Relaxed surfaces of ScSbSrS (P4/nmm)

Miller indices refer to the conventional cell with roughly a = 4.2 Å, c = 11.9 Å. A slab's termination, or an adsorbate's site, needn't be the most stable one. Unless it was free, the lattice is the bulk crystal's, which may come from another functional.

A (001) slab with S2Sr2 beyond the crystal's formula (4 S, 2 Sb, 2 Sc and 4 Sr atoms), relaxed in r2SCAN:
12
Lattice="4.2051 0 0 0 4.2051 0 0 0 30.525" pbc="T T F"
S 1.051 1.051 7.746
Sr 3.154 3.154 7.844
Sr 1.051 1.051 10.753
S 3.154 3.154 10.866
Sc 3.154 3.154 13.647
Sb 1.051 1.051 13.929
Sb 3.154 3.154 16.596
Sc 1.051 1.051 16.878
S 1.051 1.051 19.659
Sr 3.154 3.154 19.772
Sr 1.051 1.051 22.68
S 3.154 3.154 22.779

A (001) slab (2 S, 2 Sb, 2 Sc and 2 Sr atoms), relaxed in r2SCAN:
8
Lattice="4.2051 0 0 0 4.2051 0 0 0 24.4152" pbc="T T F"
Sr 1.051 1.051 7.752
S 3.154 3.154 7.841
Sc 3.154 3.154 10.57
Sb 1.051 1.051 10.885
Sb 3.154 3.154 13.53
Sc 1.051 1.051 13.845
S 1.051 1.051 16.574
Sr 3.154 3.154 16.663
